Relaxed structures from a DFT study of a proton bound to O at the 180° domain wall on (100) in polar orthorhombic (Pca21) Hf0.5Zr0.5O2

They can include metastable forms and reference structures, such as a clean host or a free molecule. Learned potentials proposed many of the starting structures, and made any amorphous part.

The defect with the wall at one place (HHf32O128Zr32, charge +1), relaxed in r2SCAN+rVV10:
193
Lattice="5.0629 5.039 0 -5.0629 5.039 0 0.1845 -0.3159 42.0486" pbc="T T T"
O -1.269 3.871 0.131
O 3.794 3.871 0.131
O -3.845 6.122 0.466
O 1.218 6.123 0.466
Hf -0.166 2.447 1.156
Hf -0.166 7.486 1.156
Zr -2.658 4.806 1.456
Zr 2.405 4.806 1.456
O -1.005 5.904 2.126
O 4.058 5.904 2.127
O 1.118 3.442 2.482
O 1.118 8.481 2.482
O -1.402 3.47 2.742
O -1.402 8.509 2.742
O -3.471 5.839 3.201
O 1.592 5.839 3.201
Hf -0.161 4.832 3.772
Hf -0.161 9.871 3.772
Zr 2.388 2.454 4.085
Zr 2.389 7.493 4.085
O -0.874 1.459 4.694
O -0.874 6.498 4.694
O 1.126 3.847 5.127
O 1.126 8.886 5.126
O -1.395 3.85 5.351
O 3.668 3.85 5.351
O -3.402 6.537 5.871
O 1.661 6.537 5.871
Hf -0.138 2.505 6.393
Hf -0.138 7.544 6.393
Zr -2.66 4.85 6.713
Zr 2.403 4.85 6.714
O -0.843 0.826 7.294
O -0.843 5.865 7.295
O 1.133 3.494 7.773
O 1.133 8.533 7.772
O -1.38 3.491 7.972
O -1.38 8.53 7.972
O -3.369 5.847 8.512
O 1.694 5.847 8.512
Hf -0.129 4.871 9.013
Hf 4.934 4.871 9.012
Zr 2.406 2.517 9.339
Zr 2.406 7.556 9.338
O -0.818 1.525 9.915
O -0.818 6.564 9.915
O -3.92 3.902 10.403
O 1.143 3.903 10.405
O -1.376 3.906 10.592
O 3.687 3.906 10.593
O 1.704 1.563 11.146
O 1.704 6.601 11.146
Hf -0.118 2.551 11.633
Hf -0.117 7.59 11.632
Zr -2.646 4.894 11.96
Zr 2.417 4.895 11.959
O -0.815 0.868 12.538
O -0.814 5.907 12.54
O 1.145 3.538 13.037
O 1.145 8.577 13.031
O -1.367 3.534 13.219
O 3.697 3.536 13.222
O -3.347 5.889 13.772
O 1.715 5.886 13.773
Hf -0.115 4.917 14.255
Hf 4.95 4.916 14.254
Zr 2.417 2.57 14.581
Zr 2.418 7.6 14.582
O -0.801 1.569 15.167
O -0.809 6.605 15.173
O -3.909 3.945 15.648
O 1.154 3.954 15.668
O -1.362 3.95 15.838
O 3.697 3.951 15.855
O 1.708 1.617 16.392
O 1.717 6.644 16.407
Hf -0.105 2.594 16.872
Hf -0.106 7.634 16.882
Zr 2.425 4.933 17.219
Zr -2.636 4.953 17.182
O -0.827 0.928 17.805
O -0.812 5.965 17.812
O 1.152 3.576 18.312
O 1.16 8.637 18.254
O -1.352 3.597 18.456
O 3.71 3.586 18.506
O -3.343 5.932 18.991
O 1.687 5.943 19.036
Hf -0.114 4.961 19.519
Hf 4.967 4.976 19.521
Zr -2.621 2.627 19.75
Zr 2.409 2.589 19.845
O -0.843 1.6 20.419
O -0.824 6.614 20.483
O -3.912 3.926 20.881
O 1.153 4.004 20.961
O -1.374 3.959 21.123
O 3.694 3.99 21.138
O 1.587 1.545 21.548
O 1.659 6.619 21.608
Hf -0.091 2.619 22.155
Hf -0.159 7.714 22.168
H 2.198 7.118 22.25
Zr -2.645 4.966 22.494
Zr 2.412 4.817 22.583
O -1.309 1.307 23.099
O -1.235 6.33 23.159
O 1.33 8.472 23.494
O 1.313 3.403 23.578
O -1.17 3.74 23.775
O 3.879 3.748 23.767
O -3.668 5.904 24.138
O 1.408 5.898 24.143
Zr -2.237 2.256 24.853
Zr -2.26 7.269 24.859
Hf 0.247 4.583 25.164
Hf 0.267 9.622 25.169
O 3.677 5.683 25.728
O -1.408 5.675 25.75
O 1.534 3.253 26.184
O 1.536 8.291 26.165
O -0.981 3.264 26.41
O -0.98 8.301 26.396
O -4.009 5.661 26.833
O 1.055 5.665 26.836
Zr -2.231 4.647 27.476
Zr 2.83 4.647 27.465
Hf 0.296 2.271 27.792
Hf 0.293 7.307 27.789
O -1.504 6.337 28.313
O 3.558 6.336 28.307
O -3.518 3.651 28.808
O 1.548 3.656 28.814
O -0.963 3.656 29.025
O -0.963 8.698 29.02
O 1.019 1.274 29.492
O 1.015 6.315 29.495
Zr -2.234 2.303 30.094
Zr -2.231 7.346 30.095
Hf -4.766 4.648 30.415
Hf 0.297 4.649 30.418
O -1.512 5.643 30.915
O 3.551 5.642 30.914
O 1.554 8.337 31.45
O 1.554 3.297 31.452
O -0.964 8.338 31.65
O -0.964 3.299 31.651
O 1.005 0.642 32.129
O 1.007 5.681 32.13
Zr -2.226 4.686 32.714
Zr 2.838 4.685 32.715
Hf 0.309 2.328 33.039
Hf 0.309 7.367 33.039
O -1.509 6.391 33.542
O 3.553 6.39 33.542
O -3.504 3.708 34.075
O 1.56 3.708 34.076
O -0.954 3.706 34.281
O 4.109 3.706 34.281
O 1.027 1.333 34.754
O 1.026 6.372 34.754
Zr -2.223 2.351 35.34
Zr -2.222 7.389 35.34
Hf -4.745 4.696 35.659
Hf 0.317 4.696 35.66
O -1.479 5.704 36.182
O 3.584 5.704 36.181
O 1.575 3.351 36.699
O 1.575 8.391 36.699
O -0.947 3.354 36.926
O -0.947 8.393 36.926
O 1.056 0.704 37.356
O 1.056 5.743 37.356
Zr -2.208 4.747 37.968
Zr 2.855 4.747 37.968
Hf 0.341 2.368 38.281
Hf 0.341 7.407 38.281
O -1.411 1.361 38.851
O -1.411 6.4 38.851
O -3.481 3.73 39.309
O 1.582 3.73 39.309
O -0.938 3.759 39.57
O 4.125 3.758 39.57
O 1.186 1.296 39.924
O 1.186 6.335 39.924
Zr -2.225 2.395 40.598
Zr 2.838 2.395 40.598
Hf -4.717 4.754 40.898
Hf 0.346 4.754 40.898
O -1.037 1.079 41.585
O -1.037 6.118 41.585
O 1.449 3.33 41.921
O 1.449 8.369 41.921

The defect with the wall at one place (HHf32O128Zr32, charge +1), relaxed in r2SCAN+rVV10:
193
Lattice="5.0629 5.039 0 -5.0629 5.039 0 0.1845 -0.3159 42.0486" pbc="T T T"
O -1.273 3.874 0.127
O 3.79 3.875 0.127
O -3.851 6.107 0.48
O 1.212 6.108 0.48
Hf -0.192 2.418 1.149
Hf -0.192 7.457 1.149
Zr -2.679 4.763 1.463
Zr 2.383 4.764 1.463
O -1.016 5.858 2.125
O 4.047 5.858 2.125
O 1.104 3.379 2.484
O 1.104 8.418 2.484
O -1.422 3.415 2.737
O -1.422 8.454 2.737
O -3.485 5.766 3.212
O 1.577 5.766 3.212
Hf -0.172 4.753 3.772
Hf -0.172 9.792 3.772
Zr 2.379 2.377 4.086
Zr 2.379 7.416 4.086
O -0.891 1.369 4.696
O -0.891 6.408 4.696
O 1.11 3.75 5.13
O 1.11 8.789 5.13
O -1.405 3.752 5.352
O 3.658 3.752 5.352
O -3.408 6.433 5.873
O 1.655 6.433 5.873
Hf -0.151 2.388 6.395
Hf -0.151 7.426 6.395
Zr -2.674 4.738 6.715
Zr 2.389 4.738 6.715
O -0.846 5.737 7.297
O 4.216 5.737 7.297
O 1.127 3.359 7.774
O 1.127 8.398 7.774
O -1.392 3.356 7.972
O -1.392 8.395 7.972
O -3.38 5.704 8.517
O 1.683 5.704 8.517
Hf -0.134 4.715 9.014
Hf -0.134 9.754 9.014
Zr 2.402 2.368 9.341
Zr 2.402 7.407 9.34
O -0.829 1.361 9.917
O -0.829 6.4 9.917
O 1.133 3.731 10.41
O 1.133 8.77 10.408
O -1.38 3.734 10.596
O 3.683 3.734 10.597
O -3.36 6.423 11.15
O 1.703 6.422 11.15
Hf -0.125 2.358 11.635
Hf -0.124 7.397 11.635
Zr -2.653 4.709 11.964
Zr 2.409 4.709 11.963
O -0.81 5.703 12.543
O 4.251 5.703 12.542
O 1.144 3.328 13.04
O 1.145 8.367 13.036
O -1.373 3.324 13.219
O -1.372 8.364 13.221
O -3.35 5.67 13.781
O 1.712 5.667 13.783
Hf -0.114 4.685 14.257
Hf -0.112 9.723 14.256
Zr 2.42 2.347 14.584
Zr 2.421 7.379 14.585
O -0.802 1.333 15.167
O -0.809 6.371 15.171
O 1.15 3.706 15.673
O 1.15 8.739 15.659
O -1.361 3.704 15.841
O 3.697 3.708 15.853
O -3.339 6.403 16.406
O 1.73 6.393 16.419
Hf -0.106 2.324 16.872
Hf -0.109 7.364 16.882
Zr -2.633 4.69 17.194
Zr 2.428 4.677 17.223
O -0.784 5.672 17.802
O 4.262 5.676 17.799
O 1.16 3.293 18.311
O 1.168 8.343 18.269
O -1.35 3.301 18.451
O -1.353 8.327 18.483
O -3.324 5.621 19.028
O 1.724 5.636 19.083
Hf -0.103 4.645 19.524
Hf -0.092 9.683 19.517
Zr 2.413 2.308 19.831
Zr 2.457 7.382 19.767
O -0.781 1.291 20.407
O -0.782 6.317 20.441
O 1.143 8.652 20.907
O 1.149 3.691 20.965
O -1.371 3.625 21.108
O 3.685 3.649 21.11
O -3.332 6.352 21.621
O 1.8 6.369 21.697
Hf -0.109 2.232 22.159
Hf -0.2 7.328 22.163
H 2.134 6.919 22.428
Zr -2.638 4.647 22.491
Zr 2.42 4.483 22.569
O -0.837 5.621 23.07
O 4.199 5.606 23.064
O 1.169 8.222 23.499
O 1.154 3.166 23.583
O -1.364 3.213 23.745
O -1.364 8.243 23.75
O -3.465 5.615 24.182
O 1.611 5.617 24.168
Hf -0.071 4.537 24.815
Hf -0.057 9.586 24.814
Zr 2.415 2.187 25.186
Zr 2.44 7.243 25.171
O -1.221 5.868 25.78
O 3.853 5.869 25.776
O -3.73 3.672 26.154
O 1.33 3.676 26.176
O -1.161 3.402 26.393
O -1.16 8.442 26.386
O 1.4 1.197 26.766
O 1.41 6.241 26.76
Zr -2.244 4.865 27.465
Zr 2.818 4.865 27.46
Hf 0.252 2.537 27.786
Hf 0.252 7.57 27.774
O -1.404 1.442 28.362
O -1.406 6.481 28.36
O -3.53 3.868 28.786
O 1.535 3.872 28.796
O -0.98 3.857 29.026
O 4.085 3.855 29.023
O 1.052 1.463 29.457
O 1.048 6.503 29.456
Zr -2.236 2.475 30.084
Zr 2.83 2.478 30.086
Hf -4.769 4.855 30.403
Hf 0.296 4.855 30.407
O -1.499 5.833 30.933
O 3.562 5.831 30.932
O -3.515 3.479 31.428
O 1.548 3.477 31.433
O -0.963 3.473 31.647
O -0.963 8.512 31.647
O 1.021 0.818 32.111
O 1.024 5.858 32.111
Zr -2.23 4.832 32.709
Zr 2.834 4.831 32.711
Hf 0.302 2.485 33.03
Hf 0.302 7.524 33.03
O -1.5 1.489 33.542
O -1.5 6.528 33.542
O -3.505 3.838 34.068
O 1.558 3.839 34.069
O -0.959 3.838 34.279
O 4.104 3.837 34.279
O 1.025 1.455 34.743
O 1.024 6.494 34.743
Zr -2.219 2.458 35.334
Zr 2.843 2.458 35.334
Hf -4.743 4.812 35.653
Hf 0.32 4.812 35.653
O -1.481 5.807 36.179
O 3.582 5.807 36.179
O -3.49 3.449 36.692
O 1.573 3.448 36.693
O -0.942 3.449 36.921
O -0.942 8.488 36.921
O 1.063 0.793 37.35
O 1.064 5.832 37.35
Zr -2.211 4.821 37.963
Zr 2.852 4.822 37.963
Hf 0.34 2.445 38.276
Hf 0.34 7.484 38.276
O -1.407 1.431 38.838
O -1.407 6.47 38.838
O -3.473 3.782 39.31
O 1.591 3.782 39.31
O -0.936 3.818 39.566
O 4.127 3.818 39.566
O 1.186 1.338 39.922
O 1.186 6.377 39.922
Zr -2.215 2.434 40.586
Zr 2.848 2.434 40.586
Hf -4.702 4.78 40.9
Hf 0.36 4.78 40.9
O -1.042 1.091 41.568
O -1.042 6.129 41.568
O 1.441 3.323 41.922
O 1.441 8.362 41.922

The defect with the wall at one place (HHf32O128Zr32, charge +1), relaxed in r2SCAN+rVV10:
193
Lattice="5.0629 5.039 0 -5.0629 5.039 0 0.1845 -0.3159 42.0486" pbc="T T T"
O -1.279 3.876 0.131
O 3.784 3.876 0.131
O -3.854 6.128 0.466
O 1.209 6.128 0.466
Hf -0.176 2.451 1.153
Hf -0.176 7.49 1.153
Zr -2.668 4.81 1.454
Zr 2.395 4.81 1.454
O -1.014 5.907 2.127
O 4.048 5.908 2.127
O 1.109 3.446 2.481
O 1.109 8.485 2.481
O -1.412 3.473 2.742
O -1.412 8.512 2.742
O -3.481 5.842 3.202
O 1.582 5.842 3.202
Hf -0.17 4.833 3.771
Hf 4.893 4.833 3.771
Zr 2.38 2.455 4.084
Zr 2.38 7.494 4.084
O -0.884 1.459 4.696
O -0.884 6.498 4.696
O 1.117 3.847 5.127
O 1.117 8.886 5.127
O -1.404 3.85 5.353
O 3.659 3.85 5.353
O -3.41 6.536 5.873
O 1.652 6.536 5.873
Hf -0.147 2.504 6.393
Hf -0.146 7.543 6.393
Zr -2.669 4.849 6.714
Zr 2.394 4.849 6.714
O -0.851 0.825 7.297
O -0.851 5.864 7.298
O 1.125 3.492 7.774
O 1.125 8.531 7.774
O -1.388 3.489 7.974
O -1.388 8.527 7.974
O -3.377 5.844 8.515
O 1.686 5.844 8.516
Hf -0.136 4.867 9.013
Hf 4.926 4.867 9.013
Zr 2.399 2.513 9.34
Zr 2.399 7.553 9.34
O -0.825 1.52 9.918
O -0.825 6.559 9.918
O -3.928 3.897 10.407
O 1.135 3.898 10.408
O -1.383 3.901 10.594
O 3.679 3.901 10.595
O 1.698 1.558 11.151
O 1.698 6.597 11.151
Hf -0.125 2.545 11.634
Hf -0.124 7.584 11.634
Zr -2.652 4.888 11.962
Zr 2.41 4.889 11.961
O -0.819 0.859 12.541
O -0.818 5.898 12.542
O 1.138 3.53 13.04
O 1.139 8.569 13.037
O -1.374 3.525 13.22
O 3.69 3.526 13.221
O -3.349 5.879 13.78
O 1.713 5.876 13.781
Hf -0.12 4.906 14.256
Hf 4.945 4.906 14.255
Zr 2.413 2.561 14.583
Zr 2.414 7.593 14.585
O -0.8 1.563 15.167
O -0.806 6.601 15.171
O -3.914 3.936 15.659
O 1.148 3.942 15.672
O -1.368 3.942 15.838
O 3.69 3.946 15.849
O 1.718 1.609 16.409
O 1.724 6.638 16.421
Hf -0.109 2.581 16.871
Hf -0.111 7.621 16.879
Zr -2.635 4.937 17.191
Zr 2.426 4.924 17.22
O -0.808 0.899 17.796
O -0.792 5.934 17.798
O 1.15 3.566 18.312
O 1.159 8.613 18.272
O -1.355 3.57 18.448
O 3.705 3.558 18.479
O -3.321 5.897 19.034
O 1.727 5.915 19.085
Hf -0.112 4.941 19.521
Hf 4.961 4.937 19.514
Zr -2.612 2.627 19.768
Zr 2.408 2.59 19.831
O -0.772 1.601 20.399
O -0.774 6.63 20.432
O -3.923 3.92 20.91
O 1.144 3.997 20.963
O -1.379 3.941 21.091
O 3.676 3.967 21.093
O 1.741 1.638 21.645
O 1.804 6.689 21.718
Hf -0.112 2.576 22.153
Hf -0.202 7.669 22.159
H 2.134 7.24 22.45
Zr -2.638 4.956 22.484
Zr 2.415 4.796 22.558
O -0.824 0.886 23.038
O -0.798 5.939 23.038
O 1.161 8.555 23.504
O 1.141 3.506 23.589
O -1.372 3.563 23.725
O 3.693 3.553 23.734
O -3.36 5.896 24.241
O 1.711 5.911 24.219
Hf -0.115 4.94 24.808
Hf 4.961 4.96 24.81
Zr 2.406 2.547 25.181
Zr -2.641 2.57 25.168
O -0.854 1.562 25.702
O -0.863 6.595 25.702
O -3.901 3.96 26.151
O 1.161 3.966 26.17
O -1.354 3.956 26.388
O 3.711 3.957 26.383
O 1.574 1.53 26.806
O 1.583 6.574 26.797
Hf -0.066 7.678 27.447
Hf -0.068 2.645 27.459
Zr -2.629 4.969 27.779
Zr 2.433 4.971 27.773
O -1.227 1.306 28.4
O -1.228 6.345 28.399
O 1.337 3.506 28.787
O 1.337 8.546 28.78
O -1.157 3.772 29.029
O 3.907 3.77 29.025
O -3.657 5.978 29.387
O 1.403 5.979 29.384
Zr -2.251 2.306 30.085
Zr -2.248 7.348 30.085
Hf 0.256 4.65 30.402
Hf 0.254 9.688 30.398
O -1.395 5.748 30.993
O 3.667 5.746 30.993
O 1.534 3.317 31.414
O 1.533 8.356 31.411
O -0.981 3.332 31.661
O -0.981 8.371 31.66
O 1.059 0.688 32.08
O 1.062 5.728 32.079
Zr -2.234 4.713 32.708
Zr 2.83 4.712 32.709
Hf 0.296 2.33 33.025
Hf 0.296 7.37 33.024
O -1.489 6.388 33.57
O 3.574 6.387 33.57
O -3.517 3.709 34.05
O 1.546 3.709 34.051
O -0.965 3.714 34.285
O 4.098 3.714 34.285
O 1.038 1.328 34.73
O 1.037 6.367 34.73
Zr -2.231 2.361 35.337
Zr -2.231 7.4 35.337
Hf -4.757 4.708 35.65
Hf 0.305 4.708 35.65
O -1.476 5.723 36.189
O 3.587 5.723 36.189
O 1.561 3.368 36.687
O 1.561 8.407 36.686
O -0.959 3.367 36.928
O -0.959 8.406 36.928
O 1.055 0.723 37.345
O 1.055 5.762 37.345
Zr -2.219 4.76 37.965
Zr 2.844 4.76 37.965
Hf 0.331 2.378 38.275
Hf 0.331 7.417 38.275
O -1.415 1.367 38.853
O -1.415 6.407 38.853
O -3.491 3.735 39.303
O 1.572 3.736 39.303
O -0.949 3.767 39.571
O 4.114 3.767 39.571
O 1.18 1.301 39.92
O 1.18 6.34 39.92
Zr -2.233 2.402 40.594
Zr 2.83 2.402 40.594
Hf -4.726 4.761 40.894
Hf 0.337 4.761 40.894
O -1.045 1.085 41.584
O -1.045 6.124 41.584
O 1.439 3.336 41.918
O 1.439 8.375 41.918
